Relaxed structures: KSn2AsBr2

In KSn2AsBr2, every K atom was replaced by Na, Rb, Ag or Cs. Each began in the structure of KSn2AsBr2, and the atoms and the lattice relaxed within its symmetry.

KSn2AsBr2 (P-6m2), relaxed in PBE (VASP):
{"group": "P-6m2", "cell": {"a": 4.266, "c": 12.167}, "sites": [["As", "1c", "1/3", "2/3", 0], ["Br", "2g", 0, 0, 0.3235], ["K", "1f", "2/3", "1/3", 0.5], ["Sn", "2i", "2/3", "1/3", 0.1392]]}

CsSn2AsBr2 (P-6m2), relaxed in PBE (VASP):
{"group": "P-6m2", "cell": {"a": 4.339, "c": 12.736}, "sites": [["As", "1c", "1/3", "2/3", 0], ["Br", "2g", 0, 0, 0.3043], ["Cs", "1f", "2/3", "1/3", 0.5], ["Sn", "2i", "2/3", "1/3", 0.1317]]}

CsSn2AsBr2 (P-6m2), relaxed in r2SCAN (VASP):
{"group": "P-6m2", "cell": {"a": 4.279, "c": 12.783}, "sites": [["As", "1c", "1/3", "2/3", 0], ["Br", "2g", 0, 0, 0.3048], ["Cs", "1f", "2/3", "1/3", 0.5], ["Sn", "2i", "2/3", "1/3", 0.1311]]}

AgSn2AsBr2 (P-6m2), held on the lattice of KSn2AsBr2, relaxed in PBEsol (GPAW):
{"group": "P-6m2", "cell": {"a": 4.163, "c": 11.97}, "sites": [["Ag", "1f", "2/3", "1/3", 0.5], ["As", "1c", "1/3", "2/3", 0], ["Br", "2g", 0, 0, 0.3501], ["Sn", "2i", "2/3", "1/3", 0.1451]]}
